Relaxed structures: amorphous Hf62La25Zr13 oxynitride with 31% N

A learned potential made each cell by melting and quenching, and DFT then relaxed it at 0 K.

A cell of the glass, with its volume free (Hf24La9N19O43Zr5), relaxed in r2SCAN+rVV10:
100
Lattice="11.1707 0 0 0 11.1707 0 0 0 11.1707" pbc="T T T"
Hf 2.749 0.599 0.222
O 9.575 0.419 0.415
N 1.615 4.349 0.549
La 8.786 2.887 0.594
O 6.275 2.597 0.841
N 7.05 5.328 0.876
Hf 0.312 6.009 1.085
Hf 5.887 9.514 1.137
O 4.236 10.729 1.278
La 2.537 8.687 1.448
O 3.078 2.265 1.488
O 1.599 10.829 1.638
N 5.6 7.492 1.682
Hf 7.868 7.031 1.776
O 7.83 9.269 1.924
N 10.639 2.823 2.192
O 9.679 6.155 2.177
O 0.49 7.891 2.183
Hf 6.172 4.074 2.313
Hf 1.433 3.251 2.369
La 10.638 0.269 2.737
N 0.864 5.249 3.001
N 7.976 3.79 3.319
O 5.592 9.572 3.314
N 4.654 5.242 3.436
La 3.96 0.535 3.475
N 8.374 0.669 3.519
O 1.526 1.436 3.578
N 5.361 2.504 3.623
Hf 9.971 4.365 3.581
Hf 5.308 7.428 3.747
O 7.403 7.06 3.797
N 3.214 7.775 3.838
Zr 2.675 5.778 3.898
Hf 10.583 7.639 3.867
Zr 7.575 10.05 3.965
O 9.593 9.322 4.097
O 2.502 3.689 4.323
Hf 7.264 2.043 4.448
N 9.709 5.986 4.862
O 6.002 0.358 4.981
Zr 4.505 3.584 5.062
O 10.936 3.471 5.299
Hf 1.429 2.251 5.376
Hf 7.658 5.833 5.504
N 0.605 8.12 5.502
O 6.457 4.076 5.602
O 3.179 10.156 5.711
O 0.255 0.527 5.762
Hf 2.573 8.179 5.78
N 3.506 1.741 5.933
N 5.744 6.987 5.889
O 2.601 6.008 5.978
O 7.569 9.579 5.981
O 7.825 2.001 6.416
La 0.123 5.831 6.571
Zr 4.973 0.098 6.688
O 8.424 7.102 6.883
La 9.747 9.531 6.873
Hf 1.779 11.037 7.014
Hf 6.725 8.18 7.253
La 9.887 2.384 7.397
O 4.666 3.802 7.415
O 8.25 4.591 7.396
O 1.403 1.946 7.54
Hf 6.725 3.261 7.552
O 5.372 9.6 7.763
O 5.645 1.471 8.037
La 4.012 5.952 8.091
N 2.703 8.154 8.064
Hf 3.405 2.232 8.204
N 3.365 0.115 8.261
O 11.02 4.38 8.269
O 0.583 10.218 8.323
O 9.519 0.286 8.441
O 10.775 7.373 8.383
O 8.228 8.942 8.634
O 6.139 6.776 8.792
Hf 3.874 9.447 9.122
O 2.517 3.883 9.198
La 8.8 6.248 9.157
O 7.358 2.88 9.458
Zr 0.887 8.432 9.451
O 10.148 2.399 9.845
Hf 10.768 0.364 9.983
Hf 0.52 3.678 9.99
N 4.076 1.92 10.215
Hf 6.082 1.5 10.281
O 1.25 1.569 10.427
O 10.524 9.459 10.437
O 2.339 9.892 10.444
O 4.432 5.324 10.473
Hf 8.404 9.624 10.5
O 4.736 8.518 10.708
N 6.693 10.787 10.757
O 10.307 5.017 10.856
Hf 5.869 6.68 10.925
O 1.409 7.206 10.984
N 7.776 7.749 10.966
Hf 3.45 3.718 11.054

A cell of the glass, with its volume free (Hf24La10N20O43Zr5), relaxed in r2SCAN+rVV10:
102
Lattice="11.3266 0 0 0 11.3266 0 0 0 11.3266" pbc="T T T"
O 1.176 1.655 0.128
O 10.004 1.833 0.584
O 7.287 3.309 0.703
Hf 7.024 8.811 0.729
La 2.74 4.965 0.842
N 4.937 8.298 0.813
O 8.476 10.27 0.841
Hf 3.157 9.713 1.132
Hf 3.013 1.646 1.212
O 1.358 7.259 1.242
O 8.053 7.263 1.188
La 10.681 8.937 1.238
N 1.178 10.553 1.154
Hf 10.988 5.6 1.411
O 9.165 4.854 1.599
N 4.393 3.185 1.736
Hf 0.009 0.992 1.937
O 3.94 0.051 2.066
O 7.435 1.156 2.176
Hf 8.201 3.229 2.538
N 1.605 1.959 2.727
O 3.75 6.086 2.741
O 10.343 7.123 2.74
N 1.112 5.04 2.818
Hf 5.077 7.717 2.814
O 6.335 6.028 2.897
N 6.799 9.23 2.909
Hf 8.26 10.84 2.887
N 3.228 8.733 2.988
O 9.842 2.15 3.145
Hf 8.427 6.504 3.091
Hf 1.885 6.978 3.233
N 10.332 10.725 3.204
Hf 5.035 4.48 3.433
La 5.394 1.054 3.755
N 6.568 3.233 3.862
Hf 1.541 3.483 4.044
O 8.626 4.764 4.054
O 1.035 8.37 4.466
O 3.501 3.452 4.583
O 8.182 7.674 4.727
O 7.533 11.2 4.758
Hf 3.146 9.505 4.914
O 5.08 7.869 4.972
Hf 11.262 10.12 4.979
Zr 6.715 9.269 5.108
O 4.896 10.395 5.059
Hf 9.982 1.824 5.151
O 2.45 6.25 5.199
O 1.77 10.933 5.18
O 5.32 5.176 5.449
N 0.274 2.958 5.576
Hf 7.365 4.256 5.673
O 10.623 6.231 5.826
O 5.14 1.566 5.976
N 10.531 0.193 6.281
N 8.679 2.782 6.295
Hf 0.992 7.157 6.291
Hf 4.442 3.391 6.487
Hf 4.207 6.784 6.511
O 10.835 8.749 6.538
Hf 9.075 7.393 6.629
N 2.741 8.444 6.707
O 8.124 5.659 6.88
N 7.784 9.086 6.942
La 1.269 1.329 7.151
La 7.002 1.292 7.302
O 6.265 3.486 7.27
La 10.336 4.441 7.36
O 3.728 5.107 7.532
N 3.268 2.529 7.945
O 1.174 5.902 7.92
N 4.917 7.824 8.245
La 9.959 10.24 8.29
Zr 3.472 9.417 8.412
N 5.046 10.765 8.414
O 9.764 7.029 8.546
O 0.744 3.255 8.603
Zr 6.602 9.332 8.576
O 2.227 11.083 8.618
Hf 2.496 4.276 8.902
O 7.894 10.997 9.094
O 11.085 0.823 9.343
Zr 4.157 1.16 9.294
O 9.407 3.778 9.6
N 5.929 1.934 9.938
La 0.816 7.165 9.912
O 3.081 6.01 10.093
O 0.018 9.484 10.106
N 6.898 8.059 10.153
Hf 4.843 7.206 10.273
O 2.95 8.834 10.332
Zr 11.046 2.933 10.399
La 8.376 5.983 10.354
Hf 1.192 11.14 10.405
O 3.408 3.182 10.565
O 5.731 5.417 10.648
O 3.292 0.228 10.949
La 7.965 1.143 11.02
N 0.636 4.644 11.102
Hf 5.511 3.487 11.19
O 10.338 6.929 11.281

A cell of the glass, with its volume free (Hf24La9N19O43Zr5), relaxed in r2SCAN+rVV10:
100
Lattice="11.1447 0 0 0 11.1447 0 0 0 11.1447" pbc="T T T"
O 4.28 0.344 0.242
O 1.851 4.839 0.634
Hf 5.879 6.722 0.621
O 10.767 3.697 0.684
O 4.49 2.89 0.828
La 0.529 9.363 0.766
Hf 2.372 6.772 0.975
O 9.269 8.668 0.974
Hf 4.126 9.681 1.081
Hf 8.477 10.565 1.135
O 9.956 0.747 1.218
O 6.266 4.826 1.198
O 9.089 5.931 1.237
Hf 3.103 1.57 1.642
La 8.462 3.831 1.595
O 6.967 0.503 1.848
O 0.989 1.761 1.823
O 2.269 10.633 1.877
O 4.036 6.169 2.149
Hf 0.972 3.844 2.312
O 6.675 7.386 2.403
Hf 4.775 4.177 2.502
O 1.367 7.574 2.497
N 2.862 3.319 2.953
N 4.344 8.992 2.993
O 6.551 3.021 3.134
La 8.929 7.323 3.123
Hf 10.772 0.896 3.243
O 9.717 10.239 3.186
N 4.203 0.837 3.288
O 10.37 2.892 3.329
O 0.281 5.323 3.479
Hf 5.102 7.229 3.602
Hf 6.16 1.096 3.65
Hf 2.988 10.212 3.894
O 8.513 5.055 4.044
N 5.258 5.125 4.334
O 1.213 0.519 4.422
Hf 0.97 6.963 4.585
O 7.333 11.089 4.808
O 10.394 8.087 4.93
O 1.826 8.827 4.924
Hf 6.975 4.064 5.026
O 7.882 8.421 5.031
O 9.705 0.888 5.11
Zr 10.177 4.207 5.066
La 3.14 2.011 5.308
Hf 9.259 9.904 5.259
O 4.998 7.564 5.548
N 6.062 2.169 5.696
N 2.485 6.108 5.68
N 3.634 10.673 5.791
O 0.81 3.121 5.915
Hf 4.43 5.709 6.196
N 10.972 5.736 6.171
N 8.774 3.308 6.267
La 5.929 9.508 6.259
Hf 7.945 1.278 6.482
Zr 0.008 1.249 6.586
Hf 1.889 9.862 6.644
N 10.869 10.162 6.85
Hf 1.586 4.798 6.922
N 6.414 4.852 6.86
N 3.582 3.849 7.077
La 9.411 7.271 7.111
N 8.108 10.376 7.223
O 1.83 0.757 7.332
Hf 5.498 3.039 7.575
O 7.148 7.689 7.773
N 9.749 1.377 8.007
O 4.616 6.583 8.199
O 7.207 2.049 8.271
O 2.513 9.027 8.31
Hf 6.469 5.922 8.595
O 5.175 9.549 8.599
Hf 9.649 10.528 8.592
Zr 9.029 3.251 8.694
O 1.679 5.231 8.908
O 4.528 1.836 8.967
O 9.417 8.506 9.224
La 2.964 0.235 9.343
O 11.073 3.105 9.349
N 9.529 5.418 9.251
O 5.839 4.149 9.415
Hf 3.924 8.085 9.465
Zr 6.988 9.014 9.499
La 3.521 3.997 9.984
O 0.218 11.005 10.116
Hf 0.19 4.972 10.231
N 7.243 6.952 10.311
N 7.983 10.679 10.328
La 6.319 1.605 10.575
O 8.446 2.76 10.583
O 2.103 1.976 10.718
O 4.059 6.318 10.735
Hf 9.258 7.024 10.695
Zr 0.083 1.765 10.932
O 0.304 6.929 11.025
N 5.425 8.701 10.997
N 2.683 8.624 11.138

A cell of the glass, with its volume free (Hf24La10N20O43Zr5), relaxed in r2SCAN+rVV10:
102
Lattice="11.2986 0 0 0 11.2986 0 0 0 11.2986" pbc="T T T"
La 10.424 3.12 0.129
N 8.306 1.641 0.4
O 1.339 2.086 0.367
La 3.281 3.547 0.497
N 3.653 10.748 0.745
O 4.304 5.922 0.851
Hf 0.133 6.384 0.874
Hf 2.352 9.087 0.932
O 6.375 9.318 0.969
O 9.807 5.182 1.095
Hf 7.566 11.091 1.073
N 5.728 3.35 1.156
Hf 6.195 5.387 1.296
N 0.49 10.095 1.386
N 7.638 6.942 1.486
O 1.857 7.127 1.489
O 10.581 2.59 2.293
La 1.018 1.023 2.431
O 6.114 0.73 2.493
O 2.62 4.625 2.451
Zr 4.215 0.018 2.594
O 3.319 1.924 2.716
Hf 8.876 5.928 2.822
Hf 6.769 8.328 2.78
O 3.291 8.656 2.776
O 8.176 10.015 2.809
Hf 3.314 6.504 2.852
O 10.775 6.872 2.899
O 7.241 4.656 3.01
O 5.376 6.75 2.959
Zr 6.423 2.713 3.13
La 10.341 9.572 3.479
O 5.451 9.744 3.645
O 10.69 0.582 4.066
O 2.704 10.911 4.1
Hf 9.806 2.495 4.216
Hf 2.968 3.544 4.174
O 9.706 4.648 4.161
N 8.027 7.415 4.24
N 7.861 2.038 4.491
O 5.106 3.277 4.452
Hf 0.085 5.818 4.636
O 1.865 7.025 4.593
O 3.726 5.391 4.729
N 1.005 3.999 4.769
Hf 3.824 9.104 4.779
La 6.149 5.595 5.168
La 6.921 11.108 5.181
O 2.817 2.123 5.695
O 9.676 9.707 5.741
N 4.763 7.592 5.787
O 4.617 10.643 5.871
Hf 8.602 7.931 6.101
Zr 2.758 0.168 6.189
N 10.379 6.809 6.156
O 9.842 2.541 6.27
Hf 2.91 6.671 6.387
O 2.561 9.1 6.554
O 7.205 9.38 6.725
La 0.687 2.947 6.869
N 6.232 1.285 7.006
Hf 7.872 2.45 7.001
O 0.889 0.272 7.084
N 6.683 4.147 7.088
O 2.685 4.81 7.128
O 7.231 6.842 7.252
Zr 10.405 10.667 7.448
La 4.4 3.242 7.534
Hf 5.723 8.332 7.562
O 8.713 0.403 7.722
O 3.453 0.94 7.951
Hf 10.798 6.84 8.108
O 11.234 4.811 8.231
N 1.558 7.01 8.249
O 4.159 7.04 8.22
O 10.296 8.908 8.434
Hf 5.348 0.462 8.579
N 4.578 9.832 8.671
Hf 7.639 4.945 8.758
Zr 2.716 8.675 8.793
O 1.85 2.99 8.972
Hf 1.764 5.033 9.074
N 8.153 2.907 9.174
O 9.144 6.221 9.153
N 10.757 0.365 9.635
O 4.897 2.265 9.673
O 3.687 4.83 9.738
O 6.147 8.031 9.699
Hf 8.734 0.655 9.786
La 1.874 0.847 9.776
O 1.534 9.713 10.066
Hf 4.707 6.492 10.157
N 6.42 0.204 10.411
N 6.532 5.281 10.447
La 8.231 7.758 10.699
N 3.584 8.188 10.732
Hf 5.094 9.692 10.749
Hf 6.621 2.561 10.768
Hf 10.875 9.873 10.834
O 1.009 5.002 11.017
O 10.753 7.774 10.992
N 8.866 10.169 11.048

A cell of the glass, with its volume free (Hf22La10N18O42Zr5), relaxed in r2SCAN+rVV10:
97
Lattice="11.1604 0 0 0 11.1604 0 0 0 11.1604" pbc="T T T"
Hf 2.169 3.189 0.091
Hf 1.108 6.365 0.103
O 3.497 6.105 0.157
O 10.32 5.475 0.363
La 7.833 6.097 0.451
O 3.25 10.036 0.462
N 10.837 10.001 0.515
O 0.354 2.605 0.732
Hf 5.872 3.259 0.679
O 5.868 7.548 0.707
La 9.622 1.305 0.772
Hf 7.082 9.348 0.835
Hf 4.28 0.564 1.014
O 7.894 3.508 1.127
Hf 1.44 9.279 1.147
N 3.86 3.138 1.369
O 1.752 4.867 1.509
O 0.583 7.539 1.819
Hf 3.822 5.304 2.04
N 8.277 7.993 2.096
N 5.606 10.178 2.1
N 8.324 10.753 2.063
O 6.069 1.848 2.426
La 10.768 4.319 2.385
Zr 9.795 9.381 2.446
N 5.791 4.691 2.462
N 3.43 0.834 2.855
O 9.349 2.537 2.975
O 3.527 7.053 3.007
O 10.997 0.03 3.098
O 1.971 9.48 3.071
Hf 6.815 0.218 3.24
Hf 7.47 3.678 3.196
Hf 4.276 2.647 3.511
Hf 1.812 0.234 3.843
N 8.632 5.224 3.824
La 4.421 9.029 3.819
O 0.981 2.182 3.889
O 3.298 4.425 3.933
La 1.366 7.243 4.137
Zr 8.181 7.241 4.091
N 9.863 8.552 4.363
Hf 10.228 1.38 4.501
O 8.178 1.009 4.65
N 0.317 5.157 4.649
O 6.245 7.57 4.622
O 5.989 3.119 4.67
O 5.69 0.181 5.117
Hf 1.34 3.56 5.346
La 5.116 5.551 5.27
O 2.842 10.45 5.277
O 3.358 2.278 5.441
Hf 9.652 4.817 5.819
N 10.792 0.091 6.043
O 3.711 7.385 5.971
Hf 7.026 1.822 6.05
N 10.639 2.846 6.064
Hf 10.453 9.289 6.164
O 7.939 3.684 6.291
O 8.668 6.672 6.251
O 0.934 8.238 6.293
Hf 3.993 0.409 6.399
O 2.348 4.439 6.883
O 5.39 1.786 7.375
O 10.76 5.33 7.485
Hf 4.73 8.31 7.462
N 8.125 1.139 7.633
Hf 3.732 3.161 7.577
N 5.136 4.702 7.636
Hf 10.114 1.418 7.674
O 2.658 1.346 7.756
La 1.585 6.566 7.763
O 6.673 8.366 7.779
N 4.219 10.2 7.896
O 9.636 8.913 7.972
Zr 8.324 7.333 8.186
La 7.303 3.637 8.638
O 10.882 0.054 9.05
N 4.015 7.33 9.022
La 6.398 11.136 8.975
O 9.823 2.912 9.137
N 8.455 5.56 9.204
La 2.137 10.934 9.26
Zr 10.38 4.85 9.443
O 3.475 3.529 9.534
Hf 4.48 5.317 9.529
O 0.102 6.967 9.551
Hf 9.773 9.646 9.948
O 1.318 4.72 9.999
O 8.357 8.188 10.264
N 6.086 4.703 10.465
O 5.623 9.695 10.527
O 8.273 10.801 10.512
O 5.721 1.467 10.846
O 2.032 8.142 10.782
O 2.698 1.233 10.888
Zr 4.239 8.211 10.897

A cell of the glass, with its volume free (Hf24La9N19O43Zr5), relaxed in r2SCAN+rVV10:
100
Lattice="11.1971 0 0 0 11.1971 0 0 0 11.1971" pbc="T T T"
O 0.393 7.027 0.004
O 10.044 9.103 0.052
N 10.092 4.641 0.315
La 4.88 9.892 0.42
O 4.592 4.951 0.452
O 2.604 8.481 0.641
O 0.942 10.804 0.644
O 2.024 2.065 0.934
O 8.792 2.116 0.864
La 9.782 0.155 1.067
La 9.465 6.731 1.462
O 6.999 6.132 1.652
La 0.552 3.818 1.86
O 2.389 5.542 1.909
O 5.15 2.982 2.009
N 3.792 0.115 2.074
Hf 1.784 0.493 2.287
O 5.992 8.923 2.447
O 11.141 1.528 2.463
La 7.693 3.41 2.613
Zr 4.243 4.863 2.574
O 11.107 7.838 2.612
La 2.193 7.946 2.829
O 9.571 5.015 3.076
O 9.262 10.517 3.225
N 6.721 1.017 3.259
O 4.379 6.868 3.323
Hf 7.23 10.24 3.342
Zr 4.518 1.488 3.4
Hf 6.459 7.125 3.36
O 8.317 8.064 3.439
O 0.842 10.011 3.77
O 3.366 3.658 3.88
O 6.138 4.967 3.89
Hf 10.165 8.81 4.033
O 2.286 1.043 4.201
O 0.562 3.907 4.302
La 10.567 1.495 4.772
N 8.587 2.922 4.755
O 3.66 9.374 4.819
O 2.169 6.717 4.942
Hf 10.046 4.882 5.002
O 10.461 6.919 5.01
Hf 7.155 1.42 5.33
N 6.9 10.136 5.296
N 4.985 1.069 5.403
Hf 2.188 4.677 5.369
O 6.044 7.144 5.393
Hf 1.963 10.634 5.41
Hf 3.997 7.396 5.553
Hf 6.27 5.068 6.035
O 4.129 5.359 6.1
O 9.976 9.093 6.059
Hf 5.051 10.376 6.192
N 8.362 5.223 6.259
O 0.445 0.211 6.435
N 8.735 0.742 6.488
O 6.513 3.054 6.63
O 1.545 8.899 6.594
N 0.615 5.359 6.721
Hf 0.216 7.38 6.73
O 2.359 3.238 6.806
Hf 8.339 9.904 6.824
N 10.589 2.72 6.854
O 3.181 11.14 7.05
Hf 8.682 3.12 7.256
N 4.256 8.554 7.295
La 4.321 2.224 7.449
O 6.119 11.132 7.866
Hf 0.785 3.662 7.953
Hf 8.37 6.209 8.019
N 7.585 8.288 8.047
Zr 10.515 0.687 8.098
N 6.325 5.742 8.125
Hf 2.633 9.551 8.299
O 10.229 7.296 8.424
Hf 5.694 7.637 8.407
N 9.434 4.526 8.755
N 9.101 10.454 8.77
N 8.674 1.881 9.025
O 0.835 10.496 9.135
O 1.85 7.946 9.199
O 0.595 1.96 9.282
Hf 7.307 0.406 9.405
O 1.279 4.842 9.609
N 3.628 2.387 9.739
Hf 8.596 8.815 9.844
Hf 10.747 5.721 9.909
O 3.286 10.59 9.955
Hf 2.145 1.136 10.312
O 8.339 6.74 10.362
N 5.174 7.515 10.354
Hf 8.744 3.371 10.461
N 6.79 3.863 10.62
La 2.856 6.32 10.724
O 5.957 1.017 10.789
Zr 0.873 9.016 10.755
O 7.355 10.012 10.825
Zr 6.389 5.89 10.905
Hf 5.106 2.8 11.123
